Relaxed point defects in AgC2N3 (P3121)

Each is one defect in a periodic cell, named by the atoms that it adds and removes. Nearby atoms may have rearranged, and its site needn't be the most stable one. Unless it was free, the lattice is the bulk crystal's, which may come from another functional.

Pd in place of one Ag atom (Ag20C42N63Pd, charge +2, atomic moments summing to 0.8 μB), relaxed in r2SCAN+rVV10:
126
Lattice="-8.5362 2.957 0 -6.829 -5.9141 0 -1.7072 -2.957 23.8032" pbc="T T T"
Ag -5.45 -3.953 0.02
Ag -12.328 -3.925 0
Ag -10.62 -0.996 0.024
Ag -3.765 -1.003 0.04
Ag -7.199 -0.999 0.054
Ag -8.849 1.916 0.121
N -8.181 -4.426 1.824
N -11.629 -4.432 1.852
N -13.327 -1.465 1.916
N -9.922 -1.506 1.874
N -6.474 -1.469 1.905
N -3.02 -1.486 1.872
N -8.163 1.455 2.001
C -11.25 -4.635 2.939
C -7.877 -4.638 2.933
C -13.057 -1.655 3.036
C -9.572 -1.697 2.974
C -6.136 -1.688 3.004
C -2.683 -1.71 2.968
C -7.799 1.257 3.092
N -7.395 -4.959 4.088
N -10.705 -4.944 4.068
N -9.066 -2.013 4.117
N -5.629 -2.019 4.143
N -2.173 -2.039 4.107
N -12.611 -1.926 4.224
N -7.255 0.929 4.219
C -7.864 -4.669 5.239
C -11.094 -4.624 5.239
C -13.204 -1.755 5.334
C -2.638 -1.771 5.266
C -6.054 -1.706 5.311
C -9.457 -1.628 5.273
C -7.484 1.329 5.398
N -5.068 -4.562 6.447
N -8.153 -4.495 6.376
N -11.326 -4.424 6.384
N -2.933 -1.605 6.401
N -9.699 -1.38 6.405
N -6.315 -1.512 6.45
N -7.575 1.526 6.567
Ag -7.57 -2.965 7.844
Ag -8.938 -6.005 7.918
Pd -14.064 -2.943 7.934
Ag -10.866 -2.867 7.887
Ag -5.388 0.074 7.909
Ag -3.912 -2.947 7.975
Ag -9.093 0.074 8.01
N -5.838 -4.459 9.314
N -9.738 -4.381 9.352
N -13.609 -4.298 9.396
N -7.945 -1.526 9.456
N -11.303 -1.397 9.459
N -4.676 -1.319 9.509
N -1.315 -1.431 9.553
C -5.765 -4.284 10.489
C -13.186 -4.151 10.502
C -9.473 -4.198 10.496
C -7.689 -1.321 10.592
C -11.047 -1.249 10.605
C -4.365 -1.177 10.642
C -7.856 -7.14 10.682
N -12.566 -3.999 11.599
N -9.035 -3.902 11.657
N -5.547 -3.903 11.676
N -7.388 -6.83 11.83
N -10.628 -0.986 11.782
N -7.283 -0.977 11.757
N -3.872 -0.964 11.804
C -13.013 -4.244 12.792
C -9.541 -4.208 12.804
C -6.103 -4.222 12.799
C -11.191 -1.281 12.905
C -7.807 -1.281 12.896
C -4.403 -1.268 12.939
C -7.869 -7.161 12.982
N -13.279 -4.418 13.916
N -9.876 -4.403 13.908
N -6.48 -4.411 13.889
N -11.584 -1.48 13.988
N -8.162 -1.47 13.995
N -4.753 -1.483 14.035
N -8.18 -7.384 14.087
Ag -13.979 -4.899 15.788
Ag -10.563 -4.895 15.771
Ag -7.176 -4.877 15.774
Ag -12.294 -1.95 15.842
Ag -8.883 -1.979 15.842
Ag -5.483 -2.01 15.864
Ag -2.099 -1.988 15.92
N -14.836 -5.514 17.548
N -11.408 -5.498 17.532
N -7.99 -5.5 17.558
N -13.133 -2.557 17.596
N -9.715 -2.561 17.614
N -6.307 -2.576 17.636
N -2.928 -2.571 17.689
C -11.765 -5.69 18.633
C -15.189 -5.697 18.652
C -8.34 -5.687 18.663
C -6.672 -2.752 18.735
C -13.497 -2.744 18.694
C -10.072 -2.747 18.715
C -3.263 -2.766 18.796
N -12.331 -5.903 19.764
N -8.897 -5.888 19.802
N -5.529 -5.909 19.826
N -8.921 0.015 19.788
N -3.807 -2.981 19.938
N -10.637 -2.945 19.851
N -7.242 -2.939 19.869
C -15.192 -6.109 20.923
C -11.777 -6.106 20.903
C -8.343 -6.12 20.936
C -13.502 -3.161 20.959
C -10.079 -3.173 20.983
C -6.683 -3.158 21.001
C -3.231 -3.187 21.064
N -14.839 -6.296 22.025
N -11.433 -6.293 22.009
N -7.999 -6.331 22.038
N -13.144 -3.352 22.059
N -9.73 -3.378 22.084
N -6.333 -3.35 22.104
N -2.862 -3.371 22.164
Ag -10.591 -6.875 23.774

One interstitial S atom (Ag21C42N63S, charge -2), loosely relaxed in r2SCAN+rVV10:
127
Lattice="-8.5366 2.9572 0 -6.8293 -5.9143 0 -1.7073 -2.9572 23.8001" pbc="T T T"
Ag -5.631 -3.987 0.086
Ag -9.543 1.795 0.148
Ag -9.356 -4.35 0.167
Ag -7.251 -0.928 0.153
Ag -4.2 -0.785 0.17
Ag -12.287 -4.044 0.421
N -9.305 -2.073 1.396
S -11.164 0.445 1.494
N -7.835 1.283 1.577
N -7.983 -4.867 1.743
N -13.467 -1.686 1.906
N -6.383 -1.7 1.901
N -11.524 -4.086 2.339
N -3.758 -0.338 2.274
C -9.323 -2.082 2.575
C -3.023 -1.342 2.727
C -7.721 1.12 2.739
C -7.716 -4.867 2.887
C -4.156 0.845 2.928
C -13.021 -1.757 2.985
C -6.15 -1.802 3.045
N -9.155 -2.25 3.826
N -2.519 -1.651 3.939
N -7.504 0.764 3.953
N -7.262 -5.001 4.081
N -12.459 -1.906 4.13
N -5.791 -2.087 4.244
N -10.686 -5.119 4.293
C -9.414 -1.548 4.859
C -7.672 1.398 5.047
C -2.679 -1.216 5.11
C -7.616 -4.414 5.156
C -12.781 -1.404 5.248
C -11.033 -4.435 5.267
C -5.992 -1.442 5.326
N -9.566 -1.076 5.926
N -14.621 -4.116 6.148
N -7.824 -3.994 6.237
N -2.644 -1.098 6.303
N -11.274 -3.99 6.356
N -4.425 -4.045 6.374
N -6.12 -1.029 6.426
Ag -9.542 0.261 7.562
Ag -14.433 -2.775 7.747
Ag -9.465 -5.534 7.803
Ag -7.764 -2.619 7.82
Ag -11.043 -2.534 7.814
Ag -4.187 -2.513 7.807
Ag -5.808 0.589 7.846
N -9.35 1.19 9.444
N -5.902 -4.644 9.525
N -9.315 -4.597 9.639
N -7.622 -1.651 9.647
N -11.027 -1.63 9.658
N -4.207 -1.586 9.661
N -12.762 -4.59 9.814
C -9.272 1.607 10.536
C -5.841 -4.251 10.626
C -9.264 -4.194 10.736
C -7.547 -1.272 10.75
C -10.967 -1.228 10.753
C -4.13 -1.19 10.758
C -12.711 -4.206 10.918
N -7.394 -6.669 11.667
N -5.703 -3.678 11.774
N -9.124 -3.609 11.877
N -7.38 -0.721 11.906
N -10.819 -0.642 11.891
N -3.972 -0.622 11.905
N -12.582 -3.652 12.078
C -7.79 -7.066 12.821
C -6.1 -4.137 12.904
C -9.515 -4.056 13.012
C -7.809 -1.159 13.031
C -11.22 -1.085 13.025
C -4.373 -1.103 13.023
C -12.99 -4.132 13.194
N -8.076 -7.279 13.939
N -6.389 -4.417 14.007
N -9.795 -4.319 14.12
N -8.117 -1.423 14.132
N -4.663 -1.41 14.116
N -11.509 -1.345 14.131
N -13.285 -4.434 14.291
Ag -7.221 -5.028 15.792
Ag -5.532 -2.075 15.834
Ag -1.997 -1.963 15.751
Ag -10.637 -4.963 15.863
Ag -12.354 -2.008 15.865
Ag -8.972 -1.974 15.914
Ag -14.172 -5.068 16.045
N -13.241 -2.755 17.549
N -6.422 -2.759 17.531
N -2.902 -2.652 17.471
N -11.537 -5.68 17.554
N -8.089 -5.641 17.561
N -9.856 -2.659 17.638
N -14.955 -5.713 17.832
C -6.79 -2.944 18.631
C -3.268 -2.889 18.565
C -11.88 -5.911 18.653
C -8.433 -5.876 18.66
C -13.609 -2.9 18.656
C -10.201 -2.914 18.731
C -8.417 -0.017 18.949
N -3.852 -3.169 19.666
N -12.433 -6.171 19.777
N -8.996 -6.152 19.776
N -5.655 -6.015 19.781
N -10.757 -3.221 19.843
N -7.369 -3.155 19.75
N -8.933 -0.259 20.093
C -3.301 -3.351 20.823
C -11.822 -6.418 20.887
C -8.443 -6.309 20.931
C -13.636 -3.407 20.894
C -6.786 -3.395 20.878
C -10.174 -3.347 20.988
C -8.361 -0.471 21.23
N -2.926 -3.534 21.914
N -11.402 -6.643 21.956
N -8.088 -6.474 22.032
N -13.278 -3.72 21.962
N -6.398 -3.636 21.952
N -9.782 -3.494 22.08
N -7.987 -0.672 22.322
Ag -12.397 -4.646 23.622

One interstitial S atom (Ag21C42N63S), loosely relaxed in r2SCAN+rVV10:
127
Lattice="-8.5366 2.9572 0 -6.8293 -5.9143 0 -1.7073 -2.9572 23.8001" pbc="T T T"
Ag -7.883 -0.28 0.256
S -13.471 -1.704 0.447
N -9.868 -1.565 1.736
N -8.23 -4.514 1.763
N -2.983 -1.596 1.75
N -6.533 -1.512 1.79
N -8.186 1.337 1.82
N -4.755 1.296 1.777
N -13.268 -1.786 2.06
C -9.512 -1.755 2.839
C -11.2 -4.776 2.873
C -7.845 -4.707 2.854
C -2.645 -1.793 2.854
C -6.134 -1.701 2.884
C -7.782 1.225 2.922
C -12.864 -1.857 3.157
N -10.695 -5.107 4.007
N -7.341 -5.074 3.978
N -9.031 -2.111 3.975
N -5.625 -2.051 4.007
N -10.736 0.792 4.003
N -7.246 0.929 4.046
N -12.42 -2.138 4.312
C -10.803 -4.501 5.132
C -7.428 -4.454 5.1
C -9.15 -1.504 5.103
C -5.727 -1.462 5.144
C -2.291 -1.524 5.113
C -7.428 1.477 5.192
C -12.528 -1.463 5.4
N -10.808 -4.085 6.228
N -7.414 -4.013 6.185
N -9.17 -1.082 6.196
N -5.735 -1.058 6.243
N -2.294 -1.075 6.196
N -14.329 -4.059 6.298
N -12.56 -0.997 6.472
Ag -7.427 -2.944 7.94
Ag -9.103 -5.925 7.955
Ag -14.315 -2.955 8.016
Ag -10.783 -3.002 7.968
Ag -9.153 -0.012 7.967
Ag -5.687 0.019 7.984
Ag -3.979 -2.766 8.134
N -10.848 -1.811 9.648
N -9.113 -4.791 9.678
N -12.548 -4.736 9.679
N -5.721 -4.707 9.673
N -7.441 -1.803 9.653
N -9.133 1.122 9.699
N -3.995 -1.671 9.841
C -10.829 -1.397 10.746
C -7.418 -1.386 10.749
C -9.111 -4.359 10.769
C -12.565 -4.301 10.768
C -5.692 -4.271 10.761
C -9.156 1.537 10.797
C -4.01 -1.265 10.939
N -7.392 -6.723 11.925
N -12.511 -3.671 11.886
N -9.024 -3.733 11.886
N -5.584 -3.651 11.88
N -10.723 -0.79 11.871
N -7.308 -0.782 11.876
N -3.943 -0.669 12.072
C -12.958 -4.096 13.014
C -9.507 -4.102 13.019
C -6.056 -4.066 13.001
C -11.212 -1.176 12.995
C -7.795 -1.168 13.002
C -7.851 -7.131 13.055
C -4.416 -1.113 13.181
N -8.204 -7.364 14.149
N -13.302 -4.353 14.104
N -9.873 -4.3 14.115
N -6.416 -4.32 14.085
N -11.583 -1.395 14.083
N -8.167 -1.386 14.091
N -4.78 -1.389 14.26
Ag -14.247 -4.928 15.838
Ag -10.858 -4.854 15.846
Ag -7.378 -4.932 15.769
Ag -12.506 -1.965 15.826
Ag -9.072 -1.971 15.842
Ag -2.309 -2.101 15.892
Ag -5.748 -2.025 15.952
N -8.404 -5.631 17.404
N -15.215 -5.575 17.538
N -11.823 -5.577 17.53
N -10.017 -2.654 17.543
N -13.494 -2.63 17.506
N -3.253 -2.725 17.631
N -6.687 -2.665 17.653
C -8.791 -5.854 18.489
C -12.146 -5.804 18.635
C -13.848 -2.855 18.602
C -10.395 -2.861 18.635
C -8.722 0.098 18.636
C -7.039 -2.95 18.733
C -3.581 -2.915 18.742
N -9.377 -6.14 19.591
N -5.867 -6.081 19.727
N -10.98 -3.11 19.747
N -12.685 -6.075 19.768
N -7.59 -3.279 19.846
N -9.264 -0.167 19.768
N -4.113 -3.148 19.887
C -8.803 -6.204 20.741
C -13.78 -3.266 20.846
C -8.634 -0.479 20.845
C -12.107 -6.238 20.899
C -10.433 -3.248 20.905
C -6.978 -3.417 20.965
C -3.523 -3.248 21.025
N -8.402 -6.323 21.835
N -13.326 -3.395 21.919
N -8.197 -0.797 21.885
N -11.744 -6.399 22.005
N -6.552 -3.553 22.05
N -10.074 -3.412 22.009
N -3.15 -3.364 22.136
Ag -12.481 -4.114 23.704
Ag -5.46 -4.081 23.713
Ag -7.173 -1.34 23.658
Ag -10.819 -6.968 23.761
Ag -8.074 -5.549 23.766
Ag -10.342 -0.354 23.792

One interstitial S atom (Ag21C42N63S, charge +2), loosely relaxed in r2SCAN+rVV10:
127
Lattice="-8.5366 2.9572 0 -6.8293 -5.9143 0 -1.7073 -2.9572 23.8001" pbc="T T T"
Ag -8.9 1.869 0.034
Ag -6.021 -4.076 0.096
S -11.071 -1.298 1.094
N -11.387 0.339 1.645
N -8.601 -4.837 1.734
N -6.321 -1.577 1.683
N -8.34 1.05 1.828
N -5.005 1.359 1.753
N -5.419 -4.733 1.947
N -10.214 -2.028 2.258
C -8.175 -4.973 2.822
C -11.441 -4.736 2.844
C -2.674 -2.29 2.816
C -5.988 -1.771 2.793
C -7.915 0.997 2.924
C -13.461 -1.908 3.003
C -9.542 -1.908 3.241
N -7.653 -5.296 3.943
N -5.519 -2.14 3.932
N -2.228 -1.974 3.906
N -10.905 -5.076 3.958
N -12.804 -2.205 4.068
N -7.387 0.751 4.062
N -8.767 -1.933 4.209
C -7.643 -4.656 5.059
C -10.999 -4.478 5.098
C -5.732 -1.573 5.072
C -2.478 -1.568 5.099
C -12.786 -1.573 5.192
C -7.551 1.368 5.18
C -9.019 -1.556 5.429
N -7.552 -4.204 6.136
N -10.968 -4.046 6.187
N -5.838 -1.184 6.17
N -2.531 -1.17 6.193
N -14.441 -4.115 6.267
N -12.644 -1.108 6.259
N -9.155 -1.158 6.511
Ag -5.779 -0.099 7.931
Ag -7.402 -3.279 7.984
Ag -14.356 -3.05 8.035
Ag -10.986 -3.128 8.053
Ag -4.162 -3.083 8.082
Ag -2.371 -0.425 8.133
Ag -9.203 -0.129 8.298
N -9.272 -4.703 9.511
N -7.508 -1.797 9.476
N -12.628 -4.737 9.567
N -10.932 -1.747 9.645
N -5.822 -4.748 9.684
N -4.122 -1.778 9.7
N -9.333 1.341 9.754
C -9.193 -4.302 10.617
C -7.436 -1.383 10.578
C -12.598 -4.338 10.674
C -5.775 -4.338 10.785
C -10.905 -1.37 10.762
C -4.08 -1.385 10.808
C -7.538 -7.191 10.878
N -9.025 -3.699 11.734
N -7.286 -0.76 11.684
N -12.482 -3.731 11.795
N -5.633 -3.733 11.904
N -10.776 -0.786 11.894
N -3.934 -0.796 11.935
N -7.359 -6.648 12.019
C -7.761 -1.116 12.826
C -12.927 -4.117 12.938
C -9.489 -4.062 12.878
C -6.114 -4.094 13.04
C -11.248 -1.166 13.026
C -7.848 -7.04 13.142
C -4.421 -1.163 13.068
N -8.116 -1.309 13.923
N -13.258 -4.339 14.039
N -9.831 -4.264 13.979
N -6.472 -4.295 14.137
N -11.6 -1.385 14.123
N -8.204 -7.278 14.231
N -4.787 -1.372 14.162
Ag -10.736 -4.828 15.718
Ag -8.978 -1.852 15.667
Ag -14.181 -4.867 15.786
Ag -7.387 -4.815 15.884
Ag -5.707 -1.952 15.9
Ag -12.54 -1.926 15.857
Ag -2.322 -1.939 15.946
N -9.842 -2.387 17.431
N -11.591 -5.357 17.502
N -15.05 -5.362 17.573
N -8.229 -5.366 17.663
N -6.481 -2.454 17.733
N -3.15 -2.471 17.733
N -13.351 -2.449 17.663
C -10.175 -2.558 18.537
C -11.969 -5.593 18.582
C -15.412 -5.559 18.669
C -8.606 -5.575 18.75
C -5.187 -5.643 18.747
C -3.485 -2.692 18.83
C -6.795 -2.642 18.843
N -12.545 -5.846 19.709
N -10.691 -2.737 19.703
N -9.14 0.127 19.808
N -5.743 -5.937 19.873
N -9.189 -5.793 19.878
N -4.017 -2.937 19.98
N -7.314 -2.849 20.003
C -11.988 -6.056 20.831
C -10.08 -2.932 20.797
C -15.383 -5.912 20.939
C -8.631 -5.988 21.012
C -13.715 -3.026 21.017
C -3.404 -3.108 21.086
C -6.755 -2.992 21.139
N -11.634 -6.228 21.945
N -9.706 -3.108 21.909
N -15.006 -6.022 22.046
N -8.286 -6.136 22.127
N -13.338 -3.094 22.137
N -3.019 -3.247 22.191
N -6.443 -3.101 22.277
Ag -11.35 -4.155 22.998
Ag -8.53 -3.801 23.596
Ag -10.921 -7.187 23.665
Ag -5.32 -4.331 23.687
Ag -14.272 -6.845 23.771

One interstitial S atom (Ag21C42N63S, charge -1, atomic moments summing to 0.8 μB), loosely relaxed in r2SCAN+rVV10:
127
Lattice="-8.5366 2.9572 0 -6.8293 -5.9143 0 -1.7073 -2.9572 23.8001" pbc="T T T"
Ag -9.041 -4.07 0.009
Ag -4.16 -0.979 0.014
Ag -10.921 -0.947 0.002
Ag -5.928 -4.552 0.166
Ag -7.767 -0.383 0.18
S -7.687 1.902 1.114
N -9.733 -1.749 1.492
N -11.351 -4.339 1.612
N -6.395 -1.431 1.616
N -3.072 -1.364 1.729
N -8.105 -4.437 1.839
N -12.993 -1.179 1.804
C -9.541 -1.912 2.639
C -11.188 -4.608 2.742
C -6.255 -1.685 2.756
C -7.812 -4.712 2.939
C -2.998 -1.606 2.873
C -12.791 -1.525 2.909
N -9.011 0.586 3.036
N -9.279 -2.308 3.828
C -8.133 0.815 3.782
N -10.899 -5.062 3.904
N -6.115 -2.147 3.948
N -7.428 -5.144 4.088
N -12.502 -2.031 4.059
N -3.015 -2.017 4.086
N -7.089 1.025 4.524
C -9.243 -1.63 4.914
C -10.911 -4.463 5.034
C -5.866 -1.564 5.056
C -2.578 -1.468 5.149
C -7.472 -4.509 5.197
C -12.56 -1.455 5.199
C -7.224 1.533 5.683
N -9.167 -1.173 5.993
N -10.868 -4.081 6.145
N -5.627 -1.227 6.16
N -2.22 -1.12 6.219
N -7.46 -4.085 6.293
N -12.557 -1.093 6.319
N -14.072 -4.007 6.8
Ag -9.124 -0.046 7.722
Ag -9.085 -5.825 7.914
Ag -10.755 -2.914 7.851
Ag -7.372 -2.862 7.929
Ag -5.573 -0.05 7.864
Ag -3.941 -2.789 7.965
Ag -14.074 -2.554 8.22
N -9.064 1.084 9.462
N -12.418 -4.813 9.599
N -10.732 -1.842 9.615
N -9.058 -4.752 9.685
N -7.342 -1.765 9.659
N -3.868 -1.778 9.762
N -5.589 -4.469 9.976
C -9.016 1.545 10.539
C -12.398 -4.364 10.682
C -10.747 -1.41 10.705
C -7.349 -1.316 10.74
C -9.02 -4.347 10.784
C -3.887 -1.343 10.85
C -5.627 -4.094 11.081
N -7.179 -6.684 11.645
N -12.284 -3.734 11.798
N -10.682 -0.785 11.826
N -8.879 -3.763 11.921
N -7.28 -0.678 11.854
N -3.814 -0.717 11.97
N -5.587 -3.527 12.232
C -7.625 -7.049 12.791
C -12.787 -4.09 12.925
C -9.394 -4.116 13.045
C -11.126 -1.178 12.967
C -7.713 -1.102 12.986
C -4.276 -1.088 13.108
C -6.05 -4.029 13.318
N -7.956 -7.242 13.898
N -13.167 -4.279 14.017
N -9.779 -4.3 14.137
N -11.464 -1.391 14.07
N -8.042 -1.351 14.084
N -4.613 -1.28 14.216
N -6.402 -4.357 14.387
Ag -2.036 -1.856 15.659
Ag -14.086 -4.827 15.771
Ag -12.368 -2.01 15.837
Ag -9.012 -1.902 15.824
Ag -10.672 -4.885 15.911
Ag -5.687 -1.832 15.899
Ag -7.414 -5.005 16.044
N -3.103 -2.59 17.253
N -15.066 -5.505 17.453
N -13.397 -2.614 17.546
N -10.018 -2.563 17.502
N -6.719 -2.597 17.529
N -11.661 -5.599 17.596
N -8.364 -5.624 17.736
C -3.555 -2.729 18.33
C -8.645 0.206 18.534
C -13.771 -2.777 18.649
C -10.382 -2.803 18.595
C -7.062 -2.8 18.636
C -12.037 -5.753 18.699
C -8.702 -5.833 18.84
N -4.222 -2.869 19.41
N -9.248 -0.026 19.643
N -10.971 -3.068 19.697
N -12.622 -5.911 19.827
N -5.833 -5.894 19.77
N -7.631 -3.033 19.758
N -9.26 -6.064 19.967
C -3.77 -3.248 20.553
C -10.438 -3.349 20.84
C -8.645 -0.266 20.758
C -12.086 -6.244 20.95
C -7.086 -3.258 20.903
C -13.854 -3.204 20.919
C -8.687 -6.273 21.104
N -3.538 -3.599 21.643
N -8.204 -0.492 21.817
N -10.1 -3.644 21.922
N -11.762 -6.541 22.038
N -6.74 -3.463 22.002
N -13.548 -3.436 22.024
N -8.311 -6.469 22.197
Ag -11.167 -0.949 23.452
Ag -14.051 -6.876 23.597

One interstitial S atom (Ag21C42N63S, charge +1, atomic moments summing to 0.8 μB), loosely relaxed in r2SCAN+rVV10:
127
Lattice="-8.5366 2.9572 0 -6.8293 -5.9143 0 -1.7073 -2.9572 23.8001" pbc="T T T"
Ag -9.042 2.133 0.091
Ag -7.802 -0.51 0.296
S -13.525 -2.006 0.41
N -4.748 1.211 1.632
N -9.883 -1.657 1.72
N -6.401 -1.689 1.723
N -8.128 -4.598 1.761
N -2.976 -1.708 1.786
N -8.166 1.195 1.809
N -13.256 -1.94 1.997
C -11.19 -4.788 2.738
C -9.475 -1.778 2.817
C -6.031 -1.805 2.842
C -7.769 -4.729 2.872
C -2.6 -1.804 2.894
C -7.74 1.177 2.909
C -12.809 -1.861 3.083
N -10.658 -5.041 3.874
N -8.925 -2.057 3.939
N -7.263 -5.036 4.01
N -5.537 -2.071 3.981
N -10.627 0.886 4.04
N -7.134 0.994 4.014
N -12.246 -1.934 4.2
C -10.826 -4.457 5.009
C -7.42 -4.418 5.129
C -9.112 -1.475 5.075
C -5.692 -1.472 5.11
C -2.273 -1.448 5.152
C -7.386 1.513 5.165
C -12.503 -1.4 5.34
N -10.876 -4.038 6.101
N -7.457 -3.964 6.207
N -9.18 -1.056 6.167
N -5.743 -1.032 6.192
N -2.343 -0.999 6.232
N -14.321 -4.006 6.261
N -12.611 -0.978 6.423
Ag -10.84 -3.066 7.927
Ag -9.197 -5.877 8.008
Ag -14.374 -2.999 8.045
Ag -7.503 -2.944 7.992
Ag -9.186 -0.036 7.966
Ag -5.728 -0.04 7.978
Ag -4.071 -2.865 8.162
N -12.627 -4.732 9.624
N -10.913 -1.811 9.574
N -9.204 -4.736 9.721
N -5.797 -4.69 9.665
N -7.514 -1.772 9.686
N -9.197 1.164 9.652
N -4.072 -1.664 9.816
C -12.604 -4.303 10.716
C -10.879 -1.402 10.677
C -9.186 -4.326 10.821
C -5.759 -4.275 10.763
C -7.479 -1.363 10.786
C -9.196 1.568 10.756
C -4.069 -1.273 10.921
N -12.509 -3.677 11.832
N -10.761 -0.794 11.799
N -7.409 -6.7 11.885
N -9.08 -3.723 11.948
N -5.64 -3.667 11.886
N -7.358 -0.766 11.915
N -3.983 -0.686 12.057
C -11.224 -1.176 12.936
C -7.855 -7.109 13.02
C -12.95 -4.084 12.969
C -6.091 -4.08 13.017
C -7.833 -1.158 13.044
C -9.548 -4.11 13.08
C -4.447 -1.123 13.173
N -11.571 -1.391 14.034
N -8.191 -7.347 14.118
N -13.284 -4.326 14.066
N -6.426 -4.332 14.11
N -8.191 -1.385 14.137
N -9.895 -4.33 14.179
N -4.795 -1.393 14.259
Ag -14.218 -4.896 15.8
Ag -7.405 -4.927 15.792
Ag -2.311 -2.06 15.842
Ag -12.472 -1.959 15.794
Ag -10.899 -4.887 15.893
Ag -9.119 -1.976 15.869
Ag -5.775 -2.012 15.955
N -15.15 -5.497 17.529
N -8.37 -5.525 17.485
N -13.404 -2.549 17.529
N -11.79 -5.518 17.643
N -9.983 -2.572 17.632
N -3.216 -2.611 17.614
N -6.645 -2.597 17.718
C -8.747 -5.78 18.563
C -13.771 -2.785 18.616
C -8.694 0.195 18.617
C -12.131 -5.755 18.737
C -10.35 -2.805 18.72
C -3.56 -2.83 18.712
C -6.985 -2.89 18.797
N -9.322 -6.068 19.677
N -5.804 -6.016 19.736
N -9.268 -0.029 19.745
N -4.11 -3.075 19.85
N -10.925 -3.046 19.843
N -12.68 -6.019 19.869
N -7.524 -3.232 19.915
C -8.716 -6.272 20.785
C -8.701 -0.419 20.824
C -13.759 -3.212 20.869
C -12.121 -6.232 20.998
C -10.374 -3.32 20.968
C -3.537 -3.246 20.981
C -6.955 -3.344 21.051
N -8.281 -6.546 21.843
N -8.339 -0.828 21.861
N -10.02 -3.608 22.049
N -13.368 -3.349 21.969
N -11.793 -6.433 22.111
N -3.187 -3.415 22.091
N -6.592 -3.451 22.17
Ag -7.273 -1.34 23.571
Ag -7.961 -5.758 23.727
Ag -5.381 -4.178 23.697
Ag -12.428 -4.064 23.686
Ag -10.778 -7.044 23.798

One interstitial O atom (Ag21C42N63O, charge -2), loosely relaxed in r2SCAN+rVV10:
127
Lattice="-8.5366 2.9572 0 -6.8293 -5.9143 0 -1.7073 -2.9572 23.8001" pbc="T T T"
Ag -9.163 -3.909 0.144
Ag -5.61 -3.531 0.103
Ag -4.116 -0.997 0.122
Ag -11.195 -0.652 0.146
Ag -7.395 -0.831 0.164
Ag -1.088 -0.868 0.347
Ag -12.861 -3.263 0.469
N -11.287 -4.537 1.56
N -2.79 -1.591 1.617
N -9.725 -1.536 1.569
N -13.04 -1.383 1.67
N -7.885 1.521 1.672
N -7.958 -4.431 1.795
N -6.47 -1.398 1.94
C -11.14 -4.802 2.699
C -9.585 -1.805 2.706
C -2.885 -1.988 2.801
C -7.687 1.292 2.811
C -7.683 -4.655 2.914
C -12.749 -1.105 2.859
C -6.4 -1.642 3.083
O -3.961 -2.739 3.331
N -1.934 -1.787 3.793
N -9.383 -2.281 3.883
N -12.63 -2.013 3.9
N -4.097 0.651 3.88
N -7.348 0.875 3.975
N -7.269 -5.022 4.069
N -6.416 -2.066 4.291
C -10.957 -4.631 4.992
C -9.308 -1.655 4.997
C -2.227 -1.598 5.001
C -12.627 -1.627 5.102
C -7.509 1.409 5.12
C -7.489 -4.51 5.212
C -6.007 -1.511 5.356
N -10.943 -4.229 6.098
N -9.201 -1.265 6.103
N -2.377 -1.398 6.171
N -14.424 -4.206 6.259
N -7.611 -4.195 6.341
N -12.66 -1.418 6.28
N -5.687 -1.165 6.438
Ag -10.946 -2.881 7.697
Ag -3.887 -2.77 7.697
Ag -9.218 0.133 7.694
Ag -9.231 -5.928 7.752
Ag -14.167 -2.766 7.775
Ag -7.568 -2.897 7.949
Ag -5.691 0.202 7.986
N -10.861 -1.95 9.548
N -9.196 -4.909 9.583
N -5.754 -4.809 9.637
N -4.067 -1.91 9.618
N -9.16 1.04 9.576
N -7.479 -1.822 9.702
N -12.592 -4.747 9.796
C -10.833 -1.508 10.631
C -9.197 -4.491 10.678
C -5.751 -4.384 10.727
C -4.044 -1.505 10.717
C -9.153 1.462 10.668
C -7.456 -1.422 10.801
C -12.599 -4.335 10.889
N -7.35 -6.809 11.806
N -9.111 -3.881 11.81
N -10.706 -0.89 11.754
N -5.677 -3.778 11.863
N -3.93 -0.915 11.858
N -7.344 -0.842 11.946
N -12.523 -3.737 12.027
C -7.798 -7.213 12.939
C -11.163 -1.245 12.898
C -9.538 -4.277 12.953
C -6.105 -4.22 12.989
C -4.395 -1.298 12.991
C -12.955 -4.186 13.148
C -7.805 -1.281 13.061
N -8.135 -7.437 14.04
N -11.5 -1.419 14.007
N -9.857 -4.489 14.062
N -6.425 -4.481 14.087
N -8.153 -1.554 14.146
N -4.739 -1.499 14.094
N -13.277 -4.46 14.241
Ag -12.338 -1.916 15.806
Ag -10.697 -4.975 15.877
Ag -7.323 -4.987 15.858
Ag -9.031 -2.039 15.929
Ag -5.568 -2.023 15.898
Ag -2.139 -2.016 15.858
Ag -14.171 -5.023 15.993
N -13.331 -2.585 17.47
N -11.637 -5.536 17.62
N -8.247 -5.544 17.596
N -6.489 -2.622 17.631
N -3.064 -2.562 17.614
N -15.088 -5.632 17.705
N -9.947 -2.608 17.663
C -13.718 -2.731 18.571
C -11.992 -5.726 18.726
C -8.601 -5.718 18.703
C -6.872 -2.759 18.734
C -3.419 -2.759 18.719
C -10.306 -2.778 18.769
C -8.608 0.15 18.82
N -5.778 -5.854 19.689
N -12.567 -5.939 19.848
N -9.173 -5.921 19.829
N -3.991 -2.983 19.841
N -10.886 -2.973 19.891
N -7.468 -2.911 19.856
N -9.176 0.007 19.954
C -13.735 -3.149 20.82
C -12.009 -6.124 20.999
C -8.611 -6.054 20.984
C -10.329 -3.149 21.042
C -6.926 -3.121 21.011
C -3.423 -3.135 20.995
C -8.602 -0.232 21.092
N -13.328 -3.388 21.888
N -11.64 -6.305 22.093
N -8.255 -6.184 22.089
N -9.962 -3.323 22.138
N -6.587 -3.31 22.113
N -3.035 -3.283 22.089
N -8.208 -0.462 22.169
